Relaxed structures: R-3m KPrO2(10-14) on P4/nmm WO3(001)

2 cells of KPrO2(10-14) on 2 of WO3(001), with [20-2-1] along [110]; the film is strained by +2.8% and +0.0% in the plane and −0.8% along its normal. The learned potential PET-MAD placed the film on the substrate, for up to three pairs of terminations. DFT then relaxed up to 6 Å on each side of the interface, with the rest of the substrate held and the rest of the film rigid, and the same atoms of each slab alone.

The interface (14 K, 100 O, 14 Pr and 24 W atoms), relaxed in r2SCAN+rVV10:
152
Lattice="5.3025 5.3025 0 -5.3025 5.3025 0 0 0 56" pbc="T T F"
O 0 2.65 7.076
O 0 7.953 7.076
W 0.006 2.653 8.761
W 0.006 7.955 8.761
O -3.957 4.006 9.026
O -1.36 3.998 9.026
O 1.346 4.006 9.026
O 3.942 3.998 9.026
O -3.952 6.601 9.036
O -1.353 6.601 9.038
O 1.351 6.601 9.036
O 3.949 6.601 9.038
W -2.647 5.304 9.452
W 2.656 5.304 9.452
O -0.003 2.655 11.084
O -0.003 7.958 11.084
O -2.65 5.3 11.17
O 2.653 5.3 11.17
W 0 2.651 12.838
W 0 7.954 12.838
O -1.326 1.326 13.095
O 1.326 1.326 13.095
O -3.977 3.977 13.095
O -1.326 3.977 13.095
O 1.326 3.977 13.095
O 3.977 3.977 13.095
O -1.326 6.628 13.095
O 1.326 6.628 13.095
W -2.651 5.303 13.352
W 2.651 5.303 13.352
O 0 2.651 15.006
O 0 7.954 15.006
O -2.651 5.303 15.105
O 2.651 5.303 15.105
W 0 2.651 16.759
W 0 7.954 16.759
O -1.326 1.326 17.015
O 1.326 1.326 17.015
O -3.977 3.977 17.015
O -1.326 3.977 17.015
O 1.326 3.977 17.015
O 3.977 3.977 17.015
O -1.326 6.628 17.015
O 1.326 6.628 17.015
W -2.651 5.303 17.272
W 2.651 5.303 17.272
O 0 2.651 18.926
O 0 7.954 18.926
O -2.651 5.303 19.025
O 2.651 5.303 19.025
W 0 2.651 20.679
W 0 7.954 20.679
O -1.326 1.326 20.936
O 1.326 1.326 20.936
O -3.977 3.977 20.936
O -1.326 3.977 20.936
O 1.326 3.977 20.936
O 3.977 3.977 20.936
O -1.326 6.628 20.936
O 1.326 6.628 20.936
W -2.651 5.303 21.192
W 2.651 5.303 21.192
O 0 2.651 22.846
O 0 7.954 22.846
O -2.651 5.303 22.945
O 2.651 5.303 22.945
W 0 2.651 24.599
W 0 7.954 24.599
O -1.326 1.326 24.856
O 1.326 1.326 24.856
O -3.977 3.977 24.856
O -1.326 3.977 24.856
O 1.326 3.977 24.856
O 3.977 3.977 24.856
O -1.326 6.628 24.856
O 1.326 6.628 24.856
W -2.649 5.305 25.14
W 2.649 5.3 25.142
O 0.038 2.69 26.776
O -0.039 7.915 26.774
O -2.642 5.312 26.89
O 2.64 5.291 26.893
W 0.006 2.658 28.498
W -0.011 7.943 28.495
O -1.3 1.352 28.865
O 1.301 1.352 28.912
O -1.298 3.953 28.913
O 1.297 6.647 28.915
O 1.294 9.247 28.867
O -1.306 9.251 28.915
O 1.307 3.957 28.997
O -1.307 6.647 28.995
W -2.661 5.293 29.172
W 2.657 5.309 29.175
O -2.736 5.218 30.875
O 2.735 5.387 30.885
K 1.243 3.896 32.827
K -1.336 6.618 32.838
Pr 3.903 6.554 33.034
O 0.949 1.093 33.055
O -1.559 3.6 33.055
Pr -3.922 4.032 33.098
O 1.431 6.887 33.232
O -1.067 9.384 33.232
O 3.763 6.414 35.359
O 1.179 9.132 35.407
K 1.333 1.389 35.639
K -1.266 3.988 35.639
Pr 1.325 6.642 35.584
Pr -1.311 9.278 35.584
O 1.569 4.22 35.792
O -1.091 6.862 35.797
O 1.236 6.527 38.028
O -1.416 9.178 38.028
K -1.218 1.443 38.214
K -3.869 4.094 38.214
Pr 1.438 4.092 38.214
Pr -1.214 6.743 38.214
O 1.636 1.656 38.398
O -1.015 4.307 38.398
O 1.307 3.947 40.621
O -1.344 6.598 40.621
Pr 1.509 1.513 40.807
Pr -1.142 4.164 40.807
K 4.157 4.166 40.807
K 1.505 6.817 40.807
O -0.943 1.728 40.991
O -3.595 4.379 40.991
O -1.272 4.019 43.214
O -3.923 6.67 43.214
Pr -1.07 1.584 43.4
Pr -3.721 4.236 43.4
K 1.577 4.238 43.4
K -1.074 6.889 43.4
O 4.431 4.451 43.584
O 1.78 7.102 43.584
O -1.228 1.432 45.831
O -3.879 4.083 45.831
K 1.615 1.63 45.999
K -1.036 4.282 45.999
Pr 4.297 4.308 46.059
Pr 1.646 6.959 46.059
O 1.828 4.488 46.257
O -0.823 7.139 46.257
O 4.123 4.129 48.407
O 1.472 6.78 48.407
Pr 1.62 4.284 48.583
Pr -1.031 6.935 48.583
K -0.963 1.704 48.746
O 1.931 1.938 48.651
K -3.614 4.356 48.746
O -0.72 4.589 48.651

The strained slab of R-3m KPrO2(10-14) alone (14 K, 28 O and 14 Pr atoms), relaxed in r2SCAN+rVV10:
56
Lattice="5.3025 5.3025 0 -5.3025 5.3025 0 0 0 30.24" pbc="T T F"
K 1.27 3.928 7.22
K -1.38 6.578 7.22
O 1.032 1.035 7.331
O -1.619 3.686 7.331
Pr -1.319 1.335 7.443
Pr -3.97 3.986 7.443
O 4.142 4.144 7.544
O 1.491 6.795 7.544
O 3.801 6.454 9.724
O 1.149 9.105 9.724
Pr 3.971 3.973 9.899
Pr 1.32 6.625 9.899
K 1.358 1.365 9.957
K -1.292 4.017 9.957
O 1.558 4.211 10.106
O -1.093 6.862 10.106
O 1.22 6.513 12.345
O -1.432 9.164 12.345
K -1.234 1.429 12.531
K -3.885 4.081 12.531
Pr 1.421 4.078 12.532
Pr -1.23 6.73 12.532
O 1.62 1.642 12.715
O -1.031 4.294 12.715
O 1.291 3.933 14.938
O -1.36 6.585 14.938
Pr 1.493 1.499 15.125
Pr -1.158 4.15 15.125
K 4.14 4.152 15.124
K 1.489 6.804 15.124
O -0.96 1.714 15.308
O -3.611 4.365 15.308
O -1.288 4.005 17.531
O -3.939 6.657 17.531
Pr -1.086 1.571 17.718
Pr -3.737 4.222 17.718
K 1.561 4.224 17.717
K -1.09 6.875 17.717
O 4.415 4.437 17.901
O 1.763 7.088 17.901
O -1.244 1.418 20.148
O -3.896 4.07 20.148
K 1.599 1.617 20.316
K -1.052 4.268 20.316
Pr 4.281 4.295 20.376
Pr 1.63 6.946 20.376
O 1.812 4.474 20.574
O -0.84 7.126 20.574
O 4.107 4.115 22.724
O 1.456 6.766 22.724
Pr 1.604 4.27 22.9
Pr -1.048 6.921 22.9
O 1.915 1.924 22.968
O -0.736 4.575 22.968
K -0.979 1.69 23.063
K -3.63 4.342 23.063
